Relaxed surfaces of Ti2HfGe (P42/n)

Miller indices refer to the conventional cell with roughly a = 10.5 Å, c = 5.2 Å. A slab's termination, or an adsorbate's site, needn't be the most stable one. Unless it was free, the lattice is the bulk crystal's, which may come from another functional.

A (110) slab (8 Ge, 8 Hf and 16 Ti atoms), relaxed in r2SCAN:
32
Lattice="5.3219 0 0 0 14.7773 0 0 0 20.8502" pbc="T T F"
Ge 0.22 1.86 7.772
Ge 5.103 9.249 7.77
Hf 2.855 1.356 7.946
Ti 4.075 3.974 7.916
Hf 2.468 8.745 7.942
Ti 1.246 11.364 7.918
Hf 0.085 6.572 8.095
Hf 5.237 13.961 8.099
Ge 2.75 6.133 8.446
Ge 2.572 13.522 8.449
Ti 1.41 3.878 9.089
Ti 3.91 11.265 9.089
Ti 1.31 0.662 10.204
Ti 4.012 8.05 10.2
Ti 4.229 2.303 10.336
Ti 1.094 9.691 10.333
Ti 4.229 5.086 10.514
Ti 1.094 12.475 10.517
Ti 1.31 6.727 10.646
Ti 4.012 14.116 10.65
Ti 1.41 3.511 11.761
Ti 3.91 10.901 11.761
Ge 2.75 1.256 12.404
Ge 2.572 8.644 12.401
Hf 0.085 0.816 12.755
Hf 5.237 8.205 12.751
Ti 4.075 3.414 12.934
Hf 2.855 6.033 12.904
Ti 1.246 10.803 12.932
Hf 2.468 13.421 12.908
Ge 0.22 5.529 13.078
Ge 5.103 12.917 13.08

A (110) slab with H added as an adsorbate (8 Ge, 1 H, 8 Hf and 16 Ti atoms, net moment 1 μB), relaxed in r2SCAN with the first 16 atoms held:
33
Lattice="5.3219 0 0 0 14.7773 0 0 0 20.8502" pbc="T T F"
Ge 0.22 1.86 6.522
Ge 5.103 9.249 6.52
Hf 2.855 1.356 6.696
Ti 4.075 3.974 6.666
Hf 2.468 8.745 6.692
Ti 1.246 11.364 6.668
Hf 0.085 6.572 6.845
Hf 5.237 13.961 6.849
Ge 2.75 6.133 7.196
Ge 2.572 13.522 7.199
Ti 1.41 3.878 7.839
Ti 3.91 11.265 7.839
Ti 1.31 0.662 8.954
Ti 4.012 8.05 8.95
Ti 4.229 2.303 9.086
Ti 1.094 9.691 9.083
Ti 4.228 5.087 9.264
Ti 1.083 12.47 9.263
Ti 1.308 6.727 9.391
Ti 4.015 14.126 9.395
Ti 1.403 3.515 10.506
Ti 3.966 10.881 10.604
Ge 2.546 8.634 11.118
Ge 2.75 1.265 11.151
Hf 0.089 0.836 11.504
Hf 5.223 8.209 11.505
Hf 2.49 13.433 11.644
Ti 4.068 3.418 11.694
Hf 2.846 6.033 11.652
Ti 1.268 10.818 11.694
Ge 0.207 5.527 11.827
Ge 5.135 12.956 11.823
H 4.902 10.069 12.168
